Relaxed structures: monolayer MoSi2N4 on V(110)

The learned potential PET-MAD placed the sheet on the contact. DFT then relaxed the sheet and the contact's outer planes.

The sheet on a slab of the contact (Mo5N20Si10V30), relaxed in r2SCAN+rVV10:
65
Lattice="0 5.0044 0 -7.2232 -2.5022 0 0 0 31.7886" pbc="T T F"
V -4.816 -1.668 7.065
V -2.408 -0.834 7.065
V 0 0 7.065
V -4.816 0.834 7.065
V -2.408 1.668 7.065
V 0 2.502 7.065
V -6.019 -0.834 9.135
V -3.612 0 9.135
V -1.204 0.834 9.135
V -6.019 1.668 9.135
V -3.612 2.502 9.135
V -1.204 3.336 9.135
V -4.816 -1.668 11.274
V -2.408 -0.834 11.274
V 0 0 11.274
V -4.816 0.834 11.274
V -2.408 1.668 11.274
V 0 2.502 11.274
V -6.019 -0.834 13.448
V -3.612 0 13.448
V -1.204 0.834 13.448
V -6.019 1.668 13.448
V -3.612 2.502 13.448
V -1.204 3.336 13.448
V -2.298 4.054 15.26
V -6.943 -2.106 15.683
V -5.029 0.789 15.691
V -2.456 1.428 15.684
V -0.227 2.848 15.741
V -4.541 3.26 15.665
N -6.735 -1.774 17.922
N -5.284 0.713 17.919
N -2.408 0.736 17.884
N -0.973 3.233 17.893
N -3.864 3.265 17.901
Si -5.302 -0.933 18.428
Si -6.735 1.563 18.364
Si -3.854 1.576 18.365
Si -0.963 1.559 18.377
Si -2.412 4.081 18.424
N -5.299 -0.938 20.14
N -6.739 1.559 20.109
N -3.849 1.571 20.107
N -0.963 1.565 20.113
N -2.405 4.071 20.127
Mo -6.744 -0.102 21.369
Mo -3.852 -0.098 21.37
Mo -0.957 -0.102 21.365
Mo -5.295 2.396 21.366
Mo -2.407 2.398 21.365
N -5.296 -0.937 22.611
N -6.74 1.565 22.609
N -3.85 1.566 22.609
N -0.963 1.565 22.608
N -2.405 4.069 22.608
Si -5.296 -0.937 24.345
Si -6.74 1.565 24.344
Si -3.851 1.566 24.345
Si -0.962 1.565 24.344
Si -2.406 4.068 24.343
N -6.741 -1.771 24.84
N -5.295 0.732 24.84
N -2.406 0.731 24.84
N -3.851 3.233 24.84
N -0.962 3.233 24.84

The sheet on a slab of the contact (Mo5N20Si10V36), relaxed in r2SCAN+rVV10:
71
Lattice="0 5.0044 0 -7.2232 -2.5022 0 0 0 33.9814" pbc="T T F"
V -6.019 -0.834 7.044
V -3.612 0 7.044
V -1.204 0.834 7.044
V -6.019 1.668 7.044
V -3.612 2.502 7.044
V -1.204 3.336 7.044
V -4.816 -1.668 9.113
V -2.408 -0.834 9.113
V 0 0 9.113
V -4.816 0.834 9.113
V -2.408 1.668 9.113
V 0 2.502 9.113
V -6.019 -0.834 11.262
V -3.612 0 11.262
V -1.204 0.834 11.262
V -6.019 1.668 11.262
V -3.612 2.502 11.262
V -1.204 3.336 11.262
V -4.816 -1.668 13.444
V -2.408 -0.834 13.444
V 0 0 13.444
V -4.816 0.834 13.444
V -2.408 1.668 13.444
V 0 2.502 13.444
V -6.019 -0.834 15.613
V -3.612 0 15.613
V -1.204 0.834 15.613
V -6.019 1.668 15.613
V -3.612 2.502 15.613
V -1.204 3.336 15.613
V -2.308 1.546 17.439
V -6.919 0.46 17.848
V -4.525 0.78 17.843
V -2.453 3.942 17.844
V -5.038 -1.699 17.861
V -0.223 0.414 17.903
N -2.397 3.282 20.043
N -5.269 -1.743 20.084
N -6.72 0.774 20.085
N -3.85 0.806 20.061
N -0.96 0.782 20.053
Si -6.721 -0.893 20.525
Si -3.839 -0.882 20.529
Si -0.95 4.109 20.529
Si -5.287 1.615 20.589
Si -2.399 1.625 20.587
N -6.724 -0.896 22.269
N -3.834 -0.885 22.269
N -5.284 1.61 22.3
N -2.392 1.616 22.289
N -0.95 4.115 22.269
Mo -5.281 -0.059 23.527
Mo -2.392 -0.058 23.525
Mo -6.73 2.447 23.528
Mo -0.942 2.448 23.524
Mo -3.837 2.451 23.531
N -6.726 -0.89 24.768
N -3.835 -0.889 24.77
N -5.283 1.612 24.771
N -2.39 1.613 24.768
N -0.948 4.114 24.768
Si -6.725 -0.89 26.504
Si -3.836 -0.889 26.505
Si -5.281 1.612 26.505
Si -2.391 1.612 26.503
Si -0.947 4.114 26.503
N -5.281 -1.723 27
N -6.726 0.778 27
N -3.836 0.779 27.001
N -0.947 0.778 26.999
N -2.391 3.28 27
